Relaxed point defects in SrAu2GeSe4 (I222)

Each is one defect in a periodic cell, named by the atoms that it adds and removes. Nearby atoms may have rearranged, and its site needn't be the most stable one. Unless it was free, the lattice is the bulk crystal's, which may come from another functional.

One Ge vacancy (Au12Ge5Se24Sr6, charge -4), loosely relaxed in r2SCAN+rVV10:
47
Lattice="0 7.7509 8.1754 0 -7.7509 8.1754 9.9986 -3.8755 4.0877" pbc="T T T"
Se 2.235 -1.499 2.835
Au 0.504 1.398 3.408
Au 6.795 -1.502 4.011
Au 0.212 -1.41 4.236
Ge 3.47 0.05 4.202
Sr 3.129 -3.778 4.944
Se 2.039 1.455 5.454
Se 4.907 -1.311 5.574
Se 8.046 -2.633 6.747
Se 1.15 5.401 6.658
Se 1.289 -2.295 6.778
Se 5.44 -5.542 6.997
Sr 6.914 0.056 7.808
Ge 6.74 -3.938 8.219
Au 3.281 -2.488 8.151
Au 3.207 2.364 8.219
Au 3.41 -5.506 8.385
Sr 6.898 -7.859 8.712
Se 1.32 -5.067 9.52
Se 5.356 -2.465 9.48
Se 1.197 2.532 9.577
Se 7.942 2.492 9.559
Se 8.17 -5.167 9.691
Se 8.665 -9.244 10.668
Se 8.718 -1.422 10.752
Se 1.961 -1.194 10.796
Se 4.87 -6.337 10.984
Se 4.483 1.788 11.124
Sr 3.134 -3.898 11.808
Au 6.666 -1.409 12.085
Ge 9.956 0.033 12.173
Sr 9.899 -11.405 12.307
Ge 3.28 0.089 12.296
Au 6.647 1.613 12.256
Au 6.808 -6.289 12.53
Sr 9.831 -4.071 12.456
Se 4.667 -1.448 13.486
Se 8.661 1.39 13.627
Se 8.859 -6.764 13.717
Se 1.827 1.219 13.811
Se 7.859 -2.461 14.933
Se 5.2 -5.273 14.989
Au 9.578 -5.416 15.784
Au 3.201 -2.4 16.162
Ge 6.554 -3.888 16.373
Au 9.868 -2.561 16.388
Se 5.115 -2.525 17.681

One Ge vacancy (Au12Ge5Se24Sr6, charge -3, atomic moments summing to 0.7 μB), relaxed in r2SCAN+rVV10:
47
Lattice="0 7.7509 8.1754 0 -7.7509 8.1754 9.9986 -3.8755 4.0877" pbc="T T T"
Se 2.21 -1.551 2.897
Au 0.455 1.314 3.465
Ge 3.515 0 4.184
Au 0.244 -1.395 4.406
Sr 3.236 -3.846 4.906
Se 2.069 1.396 5.442
Se 4.984 -1.337 5.539
Se 8.061 -2.618 6.687
Se 1.171 5.384 6.69
Se 1.179 -2.522 6.768
Se 5.393 -5.489 6.993
Sr 6.936 0.066 7.864
Au 3.229 -2.452 8.061
Ge 6.724 -3.885 8.179
Au 3.189 2.359 8.212
Au 3.365 -5.44 8.401
Sr 6.86 -7.821 8.648
Se 5.316 -2.403 9.408
Se 1.287 -5.074 9.579
Se 1.176 2.478 9.571
Se 7.958 2.541 9.571
Se 8.098 -5.105 9.709
Se 8.772 -9.053 10.636
Se 8.698 -1.401 10.749
Se 1.96 -1.213 10.738
Se 4.875 -6.358 10.965
Se 4.526 1.727 11.079
Sr 3.148 -3.91 11.818
Au 6.883 -9.194 12.127
Au 6.651 -1.441 12.087
Sr 9.862 -11.396 12.214
Ge 9.952 0.023 12.191
Ge 3.292 0.052 12.251
Au 6.653 1.582 12.289
Sr 9.819 -4.079 12.409
Au 6.801 -6.275 12.532
Se 4.643 -1.481 13.477
Se 8.682 1.406 13.648
Se 8.831 -6.711 13.77
Se 1.862 1.186 13.783
Se 7.858 -2.449 14.937
Se 5.2 -5.278 15.01
Au 9.639 -5.35 15.84
Au 3.195 -2.404 16.238
Ge 6.542 -3.865 16.372
Au 9.82 -2.535 16.467
Se 5.135 -2.517 17.721

One interstitial Se atom (Au12Ge6Se25Sr6, charge -2), relaxed in r2SCAN+rVV10:
49
Lattice="0 7.7509 8.1754 0 -7.7509 8.1754 9.9986 -3.8755 4.0877" pbc="T T T"
Se 2.119 -1.399 2.748
Au 0.014 -1.466 3.981
Sr 3.684 -3.896 4.113
Ge 3.281 0.088 4.201
Sr 9.533 -3.84 4.383
Se 4.785 -1.16 5.549
Se 1.859 1.375 5.623
Se 1.411 -2.325 6.703
Se 5.333 -5.431 6.928
Se 7.908 -2.319 6.875
Se 1.028 5.387 6.896
Ge 0.05 -3.721 8.096
Au 3.448 -2.363 8.059
Au 3.431 2.415 8.101
Au 3.286 -5.363 8.237
Ge 6.646 -3.879 8.197
Au 9.918 -2.359 8.245
Sr 6.348 0.031 8.223
Sr 6.88 -7.743 8.441
Sr 0.204 0.029 8.37
Ge 0.033 3.792 8.37
Se 7.99 2.401 9.482
Se 1.267 -5.168 9.579
Se 8.119 -5.113 9.614
Se 5.302 -2.58 9.649
Se 1.584 2.537 9.692
Se 1.916 -1.481 10.731
Se 8.759 -9.027 10.773
Se 4.736 1.191 10.815
Se 4.447 -6.17 10.938
Se 8.772 -1.528 11.047
Au 6.655 -6.244 12.006
Au 6.677 -9.035 12.103
Ge 3.297 -0.118 12.153
Au 0.035 1.395 12.227
Se 6.619 3.839 12.168
Au 6.656 -1.65 12.262
Au 6.706 1.176 12.334
Sr 2.951 -3.879 12.357
Se 8.596 -6.263 13.523
Se 4.588 -1.547 13.566
Se 2.065 1.32 13.588
Se 8.618 1.085 13.941
Se 5.379 -5.205 14.818
Se 7.987 -2.444 14.982
Au 3.243 -2.348 16.101
Au 9.887 -5.468 16.154
Ge 6.643 -3.866 16.339
Se 5.175 -2.436 17.589

One interstitial Se atom (Au12Ge6Se25Sr6, charge -1, atomic moments summing to 0.7 μB), relaxed in r2SCAN+rVV10:
49
Lattice="0 7.7509 8.1754 0 -7.7509 8.1754 9.9986 -3.8755 4.0877" pbc="T T T"
Se 2.089 -1.431 2.746
Au 0.013 -1.498 4.029
Ge 3.282 0.045 4.185
Sr 9.635 -3.834 4.411
Se 4.769 -1.232 5.535
Se 1.897 1.31 5.654
Se 1.366 -2.357 6.746
Se 5.308 -5.413 6.928
Se 7.956 -2.347 6.894
Se 1.072 5.406 6.867
Ge 0.021 -3.76 8.11
Au 3.415 -2.402 8.088
Au 3.398 2.445 8.106
Ge 6.651 -3.885 8.198
Sr 6.373 0.019 8.161
Au 3.281 -5.368 8.273
Au 9.956 -2.401 8.282
Ge 0.035 3.822 8.323
Sr 6.869 -7.738 8.354
Sr 0.123 0.029 8.384
Se 7.991 2.396 9.428
Se 1.253 -5.151 9.605
Se 8.094 -5.148 9.623
Se 5.311 -2.565 9.632
Se 1.533 2.548 9.676
Se 8.749 -9.051 10.764
Se 1.975 -1.475 10.759
Se 4.706 1.208 10.757
Se 4.448 -6.205 10.927
Se 8.748 -1.475 10.993
Au 6.622 -6.226 12.046
Au 6.698 -9.038 12.154
Au 6.659 -1.608 12.248
Ge 3.296 -0.072 12.169
Au 0.024 1.415 12.235
Se 6.673 3.823 12.211
Au 6.676 1.19 12.283
Sr 3.683 3.845 12.253
Sr 3.003 -3.879 12.468
Se 8.561 -6.326 13.547
Se 4.623 -1.453 13.59
Se 2.06 1.358 13.589
Se 8.604 1.146 13.87
Se 5.342 -5.188 14.814
Se 8 -2.453 14.949
Au 9.924 -5.442 16.145
Au 3.251 -2.325 16.138
Ge 6.643 -3.861 16.313
Se 5.21 -2.422 17.588

One interstitial Sr atom (Au12Ge6Se24Sr7, charge +2), loosely relaxed in r2SCAN+rVV10:
49
Lattice="0 7.7509 8.1754 0 -7.7509 8.1754 9.9986 -3.8755 4.0877" pbc="T T T"
Se 2.033 -1.322 2.536
Au 0.016 1.482 3.848
Ge 3.305 0.073 4.017
Sr 6.461 -3.898 4.144
Sr 2.313 -3.856 4.262
Se 4.642 -1.373 5.37
Se 1.894 1.339 5.428
Se 7.881 -2.463 6.719
Se 1.352 5.176 6.676
Se 5.419 -5.367 6.807
Se 1.233 -2.273 6.857
Au 9.994 -5.3 7.982
Au 3.313 -5.251 8.069
Au 3.364 -2.338 8.077
Ge 6.676 -3.895 8.224
Sr 6.564 -0.016 8.189
Au 3.33 2.362 8.203
Sr 0.575 -7.743 8.255
Ge -0.001 -3.762 8.263
Sr 6.74 -7.74 8.424
Se 8.148 -5.183 9.584
Se 1.447 -5.05 9.644
Se 5.286 -2.529 9.576
Se 7.945 2.497 9.58
Se 1.354 2.586 9.627
Se 4.624 -6.236 10.8
Se 8.724 -1.566 10.866
Se 1.983 -1.454 10.913
Se 8.759 -9.143 10.962
Se 4.475 1.492 10.98
Au 6.642 0.938 12.045
Au 6.672 -8.735 12.193
Au 6.648 -5.956 12.181
Ge 9.991 -0.03 12.189
Au 6.728 -1.814 12.274
Ge 3.335 -0.096 12.327
Sr 3.296 -3.888 12.399
Sr 9.988 -3.837 12.628
Se 8.609 1.4 13.484
Se 8.533 -6.349 13.733
Se 4.764 -1.439 13.702
Se 1.969 1.172 13.817
Se 5.278 -5.301 14.917
Se 8.012 -2.415 14.999
Ge 6.636 -3.887 16.285
Au 3.317 -2.477 16.309
Au 9.983 -5.44 16.405
Au 9.99 -2.539 16.454
Se 5.317 -2.546 17.745

One interstitial Au atom (Au13Ge6Se24Sr6, charge +1), loosely relaxed in r2SCAN+rVV10:
49
Lattice="0 7.7509 8.1754 0 -7.7509 8.1754 9.9986 -3.8755 4.0877" pbc="T T T"
Se 2.007 -1.467 2.671
Au 0.045 1.411 3.925
Au 6.658 -1.482 4.006
Au 0.013 -1.506 4.09
Ge 3.303 -0.033 4.079
Sr 3.284 -3.814 4.279
Au 7.365 -3.925 5.059
Se 1.96 1.35 5.448
Se 4.718 -1.326 5.518
Se 1.273 -2.426 6.809
Se 5.436 -5.411 6.963
Se 7.807 -2.343 7.022
Ge 0.051 3.834 8.012
Au 3.334 -2.494 8.13
Au 3.343 2.334 8.111
Au 3.305 -5.435 8.163
Ge 6.639 -3.933 8.417
Sr 6.343 0.076 8.448
Sr 6.734 -7.8 8.582
Se 1.357 2.51 9.519
Se 8.042 2.532 9.5
Se 1.351 -5.227 9.619
Se 8.142 -5.213 9.74
Se 5.185 -2.613 9.732
Se 4.604 -6.377 10.838
Se 2.05 -1.368 10.819
Se 8.632 -1.428 10.771
Se 8.735 -9.241 10.867
Se 4.626 1.537 10.922
Au 6.641 -6.378 12.194
Au 6.674 -1.387 12.217
Au 6.751 1.424 12.198
Ge 9.979 -7.762 12.286
Sr 3.379 -3.859 12.336
Ge 3.325 0.035 12.258
Sr 9.87 -3.887 12.433
Se 1.925 1.389 13.627
Se 8.821 1.407 13.564
Se 8.566 -6.499 13.71
Se 4.738 -1.239 13.689
Se 1.378 -2.585 14.726
Se 5.335 -5.27 14.88
Se 7.891 -2.376 14.93
Au 9.985 -5.337 16.202
Au 3.324 -2.463 16.207
Au 9.958 -2.39 16.244
Sr 0.445 -0.034 16.197
Ge 6.633 -3.863 16.317
Se 5.222 -2.591 17.756

One interstitial Ge atom (Au12Ge7Se24Sr6, charge +2), loosely relaxed in r2SCAN+rVV10:
49
Lattice="0 7.7509 8.1754 0 -7.7509 8.1754 9.9986 -3.8755 4.0877" pbc="T T T"
Se 1.907 -1.277 2.501
Ge 3.267 0.036 3.967
Au 0.023 1.51 4.02
Au 6.676 -1.54 4.085
Sr 2.328 -3.781 4.226
Ge 5.863 -4.133 4.455
Se 4.53 -1.469 5.339
Se 1.995 1.37 5.459
Se 8.015 -2.542 6.714
Se 5.457 -5.374 6.849
Se 1.223 -2.29 6.896
Au 3.307 -5.244 8.016
Sr 6.779 -0.032 8.05
Au 9.972 -5.283 8.086
Au 3.37 -2.328 8.085
Ge 0.097 3.902 8.094
Sr 0.22 -7.731 8.201
Ge 6.723 -3.852 8.235
Au 3.356 2.337 8.219
Ge 0.001 -3.82 8.263
Sr 6.722 -7.825 8.485
Se 5.335 -2.452 9.539
Se 8.108 2.443 9.492
Se 8.086 -5.198 9.642
Se 1.452 -5.128 9.611
Se 1.355 2.532 9.601
Se 4.639 -6.339 10.769
Se 8.728 -1.375 10.798
Se 8.732 -9.152 10.929
Se 2.152 -1.341 10.854
Se 4.509 1.685 11.094
Au 6.835 1.365 12.03
Au 6.614 -6.391 12.202
Au 0.107 -1.554 12.165
Au 6.729 -1.405 12.196
Sr 3.388 -3.85 12.354
Ge 3.345 0.022 12.403
Sr 9.848 -3.821 12.529
Se 8.735 1.388 13.58
Se 8.532 -6.433 13.727
Se 4.821 -1.298 13.715
Se 1.88 1.244 13.821
Se 5.303 -5.342 14.929
Se 1.442 -2.481 14.877
Se 7.957 -2.447 14.952
Ge 6.674 -3.952 16.306
Au 3.404 -2.473 16.344
Au 9.961 -2.51 16.374
Se 5.365 -2.647 17.794

One interstitial Ge atom (Au12Ge7Se24Sr6, charge +1, atomic moments summing to 0.5 μB), relaxed in r2SCAN+rVV10:
49
Lattice="0 7.7509 8.1754 0 -7.7509 8.1754 9.9986 -3.8755 4.0877" pbc="T T T"
Se 1.966 -1.259 2.524
Au 0.017 -1.389 3.992
Ge 3.333 0.039 4.005
Sr 2.464 -3.858 4.126
Au 0.088 1.56 4.098
Sr 9.934 -3.858 4.173
Au 6.722 -1.613 4.192
Ge 5.693 -4.046 4.344
Se 4.6 -1.358 5.475
Se 2.037 1.317 5.532
Se 5.519 -5.25 6.817
Se 8.053 -2.361 6.836
Se 1.268 -2.345 6.84
Se 1.341 5.337 6.776
Au 3.385 -5.269 8.018
Au 3.396 -2.362 8.08
Ge 0.04 3.899 8.144
Ge 0.027 -3.858 8.204
Sr 6.593 0.035 8.233
Au 3.395 2.397 8.155
Ge 6.774 -3.789 8.259
Sr 6.708 -7.739 8.411
Se 1.451 -5.229 9.522
Se 1.378 2.487 9.539
Se 8.071 2.517 9.528
Se 8.133 -5.176 9.641
Se 5.315 -2.498 9.599
Se 4.661 -6.289 10.81
Se 8.72 -1.371 10.816
Se 4.562 1.352 10.794
Se 8.689 -9.132 10.874
Se 2.071 -1.491 10.857
Au 6.709 1.374 12.06
Au 6.671 -6.421 12.193
Au 0.035 -1.566 12.186
Au 6.724 -1.471 12.21
Ge 3.352 -0.072 12.282
Au 0.032 1.381 12.286
Sr 9.822 -3.867 12.448
Sr 3.345 -3.883 12.462
Se 8.625 1.319 13.644
Se 8.588 -6.477 13.712
Se 4.792 -1.343 13.696
Se 1.979 1.191 13.76
Se 5.374 -5.249 14.899
Se 8.015 -2.387 14.971
Ge 6.697 -3.857 16.314
Au 3.362 -2.421 16.334
Se 5.342 -2.551 17.762

Se in place of one Au atom (Au11Ge6Se25Sr6, charge +1), relaxed in r2SCAN+rVV10:
48
Lattice="0 7.7509 8.1754 0 -7.7509 8.1754 9.9986 -3.8755 4.0877" pbc="T T T"
Se 2.067 -1.466 2.734
Au 0.174 1.555 3.8
Ge 3.383 0.016 4.085
Au 6.683 -1.56 4.16
Au 0.124 -1.368 4.199
Sr 3.158 -3.88 4.535
Se 2.049 1.462 5.42
Se 4.697 -1.326 5.577
Se 8.012 -2.519 6.722
Se 5.713 -5.566 6.862
Se 1.196 -2.384 6.958
Se 3.515 -5.266 7.646
Sr 6.716 0.017 8.142
Au 3.373 -2.645 8.156
Au 3.276 2.335 8.167
Sr 0.247 -7.815 8.305
Ge 6.813 -3.873 8.275
Sr 6.923 -7.853 8.762
Se 5.364 -2.493 9.569
Se 8.022 2.528 9.569
Se 1.28 2.552 9.552
Se 1.419 -5.225 9.752
Se 8.205 -5.107 9.775
Se 1.945 -1.326 10.682
Se 8.663 -1.34 10.734
Se 4.658 -6.369 10.785
Se 4.551 1.635 10.925
Se 8.758 -9.268 11.035
Sr 3.355 -3.801 12.111
Au 6.602 -1.335 12.082
Ge 3.233 0.06 12.142
Au 6.633 -6.36 12.227
Ge 9.994 0.032 12.156
Au 6.616 1.55 12.286
Sr 9.765 -3.803 12.449
Ge 9.975 -7.766 12.451
Se 4.619 -1.273 13.535
Se 1.675 1.229 13.52
Se 8.685 1.378 13.617
Se 8.525 -6.426 13.785
Se 1.36 -2.487 14.833
Se 5.276 -5.306 14.936
Se 7.681 -2.386 14.851
Au 9.786 -2.466 16.083
Au 9.977 -5.337 16.257
Au 3.336 -2.478 16.284
Ge 6.585 -3.904 16.351
Se 5.247 -2.604 17.815

Se in place of one Au atom (Au11Ge6Se25Sr6, charge -3), loosely relaxed in r2SCAN+rVV10:
48
Lattice="0 7.7509 8.1754 0 -7.7509 8.1754 9.9986 -3.8755 4.0877" pbc="T T T"
Se 2.078 -1.675 2.933
Au 0.233 1.819 3.944
Au 6.584 -1.576 4.09
Ge 3.329 -0.087 4.191
Sr 3.208 -3.961 4.949
Se 1.948 1.237 5.578
Se 4.764 -1.257 5.694
Se 6.009 -4.535 6.444
Se 1.245 4.914 6.608
Se 1.111 -2.569 6.805
Se 7.922 -1.53 7.312
Se 4.171 -5.563 7.515
Au 9.959 -5.181 8.218
Au 3.107 -2.588 8.232
Au 3.555 2.436 8.209
Ge 0.165 3.573 8.269
Ge 6.819 -3.332 8.365
Sr 0.394 -0.3 8.902
Sr 5.928 0.279 8.958
Se 1.155 -5.739 9.236
Se 7.781 2.678 9.527
Se 7.955 -5.012 9.586
Se 5.015 -2.581 9.764
Se 1.691 2.481 9.759
Se 8.428 -9.18 10.664
Se 4.37 -6.396 10.793
Se 1.644 -2.33 10.946
Se 8.909 -1.897 11.168
Se 4.856 2.205 11.182
Ge 3.3 -0.073 11.647
Au 6.512 -6.382 11.967
Ge 9.853 -8.032 12.216
Au 6.714 -1.479 12.158
Au 6.898 1.482 12.307
Sr 3.495 -3.989 12.635
Se 4.672 -1.179 13.446
Se 8.442 -6.538 13.463
Se 1.899 0.957 13.456
Se 8.94 1.266 13.647
Se 7.967 -2.394 14.753
Se 5.456 -5.246 14.869
Sr 6.663 0.337 15.846
Au 3.234 -2.332 16.085
Ge 6.574 -3.623 16.223
Au 9.943 -2.624 16.158
Au 9.662 -5.683 16.305
Se 5.256 -2.055 17.423
Sr 9.93 -4.04 19.741

Se in place of one Au atom (Au11Ge6Se25Sr6, charge -2, atomic moments summing to 0.6 μB), loosely relaxed in r2SCAN+rVV10:
48
Lattice="0 7.7509 8.1754 0 -7.7509 8.1754 9.9986 -3.8755 4.0877" pbc="T T T"
Se 2.167 -1.654 2.908
Au 0.209 1.611 3.955
Au 0.02 -1.453 4.061
Au 6.667 -1.538 4.185
Ge 3.38 -0.088 4.23
Sr 3.368 -3.941 4.854
Se 1.982 1.268 5.574
Se 4.8 -1.277 5.745
Se 5.887 -4.949 6.514
Se 1.357 5.157 6.62
Se 1.236 -2.519 6.768
Se 8.016 -1.959 7.009
Se 3.837 -5.501 7.728
Au 3.28 -2.61 8.143
Ge 0.05 3.811 8.102
Sr 6.219 -7.58 8.227
Au 3.409 2.371 8.167
Ge 6.843 -3.61 8.254
Sr 0.069 -0.08 8.389
Sr 6.231 0.115 8.607
Se 1.351 -5.584 9.282
Se 7.968 2.546 9.472
Se 8.06 -5.151 9.579
Se 1.416 2.52 9.576
Se 5.207 -2.604 9.682
Se 8.483 -9.123 10.742
Se 1.946 -1.677 10.743
Se 4.551 -6.396 10.917
Se 8.716 -1.515 10.859
Se 4.583 1.711 10.941
Au 6.714 1.449 12.12
Ge 9.984 -7.938 12.197
Au 6.655 -6.354 12.178
Au 6.647 -1.46 12.167
Ge 3.22 -0.014 12.206
Sr 3.358 -3.916 12.444
Se 8.751 1.395 13.518
Se 8.647 -6.497 13.59
Se 1.692 1.302 13.643
Se 4.727 -1.35 13.686
Se 5.371 -5.26 14.89
Se 7.818 -2.287 14.871
Au 9.894 -2.484 16.122
Au 9.927 -5.434 16.203
Ge 6.613 -3.763 16.281
Au 3.301 -2.426 16.27
Se 5.252 -2.497 17.752
Sr 9.868 -3.935 19.955

Sr in place of one Au atom (Au11Ge6Se24Sr7, charge +1), relaxed in r2SCAN+rVV10:
48
Lattice="0 7.7509 8.1754 0 -7.7509 8.1754 9.9986 -3.8755 4.0877" pbc="T T T"
Se 1.846 -1.309 2.562
Au 6.631 -1.47 4.024
Ge 3.235 -0.047 4.038
Sr 9.429 -3.829 4.477
Se 4.592 -1.495 5.35
Se 1.967 1.212 5.606
Se 5.822 -5.39 6.705
Se 1.335 -2.628 6.723
Se 7.897 -2.304 6.949
Se 1.233 5.495 6.882
Sr 3.288 -5.368 8.089
Au 3.328 -2.321 8.088
Sr 0.052 -0.045 8.118
Au 3.418 2.414 8.074
Au 9.936 -5.314 8.179
Ge 0.065 3.878 8.181
Sr 7.182 -7.738 8.281
Ge 6.694 -3.875 8.253
Au 9.99 -2.366 8.278
Sr 6.709 0.031 8.585
Se 1.446 2.457 9.507
Se 5.163 -2.681 9.651
Se 8.089 2.649 9.659
Se 0.943 -5.194 9.796
Se 8.087 -5.104 9.756
Se 4.711 1.3 10.746
Se 8.656 -9.136 10.84
Se 8.747 -1.405 10.849
Se 4.443 -6.229 10.878
Se 2.009 -1.453 10.863
Sr 3.375 3.918 11.717
Au 6.554 -6.249 12.117
Au 6.727 -1.592 12.204
Ge 3.405 -0.057 12.206
Au 6.706 1.329 12.166
Ge 9.877 -7.704 12.305
Au 0.036 -1.457 12.288
Au 0.076 1.481 12.25
Sr 3.109 -3.865 12.63
Se 2.167 1.503 13.525
Se 8.517 -6.259 13.584
Se 4.756 -1.388 13.645
Se 8.607 1.16 13.723
Se 8.108 -2.508 14.899
Se 5.471 -5.342 14.952
Ge 6.738 -3.852 16.311
Au 3.363 -2.356 16.257
Se 5.378 -2.4 17.627

Au in place of one Se atom (Au13Ge6Se23Sr6, charge +1), loosely relaxed in r2SCAN+rVV10:
48
Lattice="0 7.7509 8.1754 0 -7.7509 8.1754 9.9986 -3.8755 4.0877" pbc="T T T"
Se 1.983 -1.288 2.62
Ge 3.375 0.091 3.984
Au 6.695 -1.518 4.106
Au 0.019 -1.404 4.087
Sr 3.181 -3.827 4.185
Se 2.046 1.566 5.314
Se 4.656 -1.306 5.454
Se 7.902 -2.63 6.702
Se 1.223 -2.411 6.697
Se 1.378 5.157 6.712
Se 4.944 -5.291 7.022
Sr 6.738 -0.017 7.99
Au 3.268 -2.242 8.069
Au 3.435 2.286 8.094
Ge 0.098 3.747 8.143
Sr 6.598 -7.756 8.239
Au 2.716 -5.026 8.23
Ge 0.219 -4.075 8.162
Ge 6.51 -3.923 8.2
Au 9.847 -2.369 8.258
Sr 0.007 -0.094 8.535
Se 5.274 -2.372 9.517
Se 8.002 -5.23 9.558
Se 1.504 2.442 9.579
Se 8.042 2.422 9.553
Au 0.919 -5.525 10.087
Se 4.849 -6.342 10.822
Se 8.769 -1.589 10.847
Se 8.707 -9.228 10.881
Se 2.122 -1.426 10.939
Se 4.722 1.533 11.005
Sr 9.912 3.692 12.085
Au 6.72 -1.518 12.2
Au 6.831 -6.368 12.321
Sr 3.738 -3.794 12.293
Au 0.061 -1.505 12.26
Ge 3.427 0.04 12.325
Au 0.048 1.44 12.284
Au 6.764 1.445 12.366
Se 8.826 -6.6 13.75
Se 4.831 -1.29 13.734
Se 8.776 1.216 13.713
Se 1.993 1.297 13.761
Se 5.426 -5.259 14.871
Se 8.026 -2.445 14.988
Au 3.376 -2.495 16.303
Ge 6.708 -3.886 16.358
Se 5.333 -2.56 17.776

Au in place of one Se atom (Au13Ge6Se23Sr6, charge -1), relaxed in r2SCAN+rVV10:
48
Lattice="0 7.7509 8.1754 0 -7.7509 8.1754 9.9986 -3.8755 4.0877" pbc="T T T"
Se 2.144 -1.712 2.881
Au 0.116 1.441 3.821
Au 6.619 -1.323 4.148
Ge 3.305 -0.037 4.119
Au 0.085 -1.601 4.171
Sr 3.38 -3.875 4.86
Se 1.951 1.411 5.427
Se 4.726 -1.168 5.684
Se 8.091 -2.575 6.574
Se 5.602 -5.391 6.754
Se 1.246 -2.6 6.904
Sr 6.925 0.055 7.88
Ge 0.007 3.872 7.989
Au 3.517 -5.748 8.062
Ge 6.789 -3.872 8.126
Au 3.296 -2.777 8.207
Au 3.272 2.346 8.209
Sr 6.568 -7.735 8.68
Se 5.404 -2.461 9.419
Se 1.204 2.463 9.485
Se 8.059 2.525 9.469
Au 1.429 -5.738 9.591
Se 8.116 -5.159 9.639
Se 5.22 5.148 9.698
Se 8.627 -1.343 10.641
Se 4.462 -6.301 10.809
Se 2.139 -1.475 10.847
Se 8.576 -9.005 10.879
Se 4.487 1.67 10.981
Sr 9.938 -3.864 12.086
Au 6.665 -1.383 12.119
Au 6.668 1.568 12.096
Au 6.442 -6.031 12.2
Ge 3.324 0.044 12.277
Ge 9.956 -7.841 12.63
Sr 3.611 -3.811 12.552
Se 8.708 1.404 13.463
Se 8.433 -6.08 13.607
Se 4.81 -1.181 13.702
Se 1.846 1.26 13.703
Se 1.413 -2.515 14.8
Se 5.286 -5.234 15.028
Se 7.838 -2.242 15.018
Au 9.989 -5.345 16.12
Au 3.316 -2.43 16.334
Au 9.928 -2.376 16.299
Ge 6.63 -3.78 16.377
Sr 9.882 -3.897 20.071

Au in place of one Sr atom (Au13Ge6Se24Sr5, charge -1), loosely relaxed in r2SCAN+rVV10:
48
Lattice="0 7.7509 8.1754 0 -7.7509 8.1754 9.9986 -3.8755 4.0877" pbc="T T T"
Se 2.156 -1.747 2.867
Au 0.082 1.317 3.893
Au 6.723 -1.66 4.119
Au 0.031 -1.615 4.072
Ge 3.339 -0.188 4.202
Sr 3.542 -3.956 4.622
Se 1.924 1.187 5.515
Se 4.857 -1.326 5.674
Se 1.211 -2.656 6.772
Se 5.495 -5.431 6.89
Se 7.858 -2.323 6.979
Ge 0.084 4.066 7.93
Au 3.295 2.45 7.99
Au 3.299 -2.585 8.059
Au 3.437 -5.512 8.215
Ge 0.08 -4.091 8.328
Ge 6.667 -3.864 8.301
Sr 6.386 0.057 8.385
Sr 6.547 -7.795 8.665
Se 8.053 2.514 9.343
Se 1.279 2.593 9.388
Se 1.519 -5.325 9.738
Se 8.108 -5.219 9.655
Se 5.164 -2.637 9.676
Se 2.06 -1.298 10.672
Se 8.701 -1.229 10.67
Se 4.613 1.578 10.82
Se 8.825 -9.518 11.015
Se 4.562 -6.436 10.962
Au 0.03 -1.421 12.012
Au 6.738 -1.315 12.096
Au 6.705 -6.499 12.155
Sr 9.936 -3.851 12.154
Ge 3.339 0.062 12.162
Au 0.006 1.543 12.151
Au 6.661 1.645 12.161
Au 8.792 3.816 12.198
Sr 3.135 -3.857 12.321
Se 8.785 1.679 13.426
Se 4.75 -1.305 13.514
Se 8.653 -6.509 13.637
Se 1.953 1.292 13.62
Se 5.334 -5.224 14.799
Se 1.436 -2.317 14.757
Se 7.92 -2.232 14.943
Ge 6.662 -3.826 16.224
Au 3.379 -2.357 16.242
Se 5.271 -2.662 17.77

Ge in place of one Au atom (Au11Ge7Se24Sr6, charge +3), relaxed in r2SCAN+rVV10:
48
Lattice="0 7.7509 8.1754 0 -7.7509 8.1754 9.9986 -3.8755 4.0877" pbc="T T T"
Se 2.039 -1.245 2.502
Au 0.066 -1.386 3.95
Au 6.601 -1.416 3.975
Ge 3.24 0.119 4.041
Sr 9.882 -3.885 4.149
Se 4.622 -1.256 5.397
Se 1.815 1.346 5.491
Se 7.87 -2.425 6.615
Se 5.348 -5.399 6.653
Se 1.21 -2.493 6.721
Se 1.272 5.304 6.828
Au 3.327 -2.426 7.922
Ge 6.732 -3.975 7.998
Au 9.942 -2.354 7.962
Au 3.357 2.33 8.18
Sr 6.674 -0.035 8.371
Ge 3.602 -4.919 8.623
Se 8.102 -5.214 9.504
Se 5.228 -2.771 9.472
Se 1.383 2.482 9.607
Se 8.063 2.489 9.637
Se 1.297 -5.216 9.738
Se 8.673 -9.172 10.844
Se 4.525 -6.011 10.946
Se 2.076 -1.451 10.921
Se 8.651 -1.475 10.851
Se 4.692 1.382 10.876
Au 6.753 -6.254 11.983
Sr 3.292 3.94 12.051
Ge 9.948 -7.769 12.297
Au 0.053 -1.529 12.298
Au 6.683 -1.441 12.304
Ge 9.998 -0.074 12.258
Ge 3.322 0.041 12.311
Au 0.011 1.415 12.278
Au 6.63 1.421 12.421
Sr 9.973 -3.922 12.454
Sr 3.222 -3.765 12.81
Se 8.539 -6.446 13.66
Se 8.694 1.267 13.745
Se 2.02 1.466 13.702
Se 4.74 -1.238 13.775
Se 8.043 -2.627 14.895
Se 5.371 -5.393 14.972
Ge 6.685 -3.953 16.347
Au 3.342 -2.494 16.324
Sr 6.934 -0.087 16.291
Se 5.365 -2.514 17.708
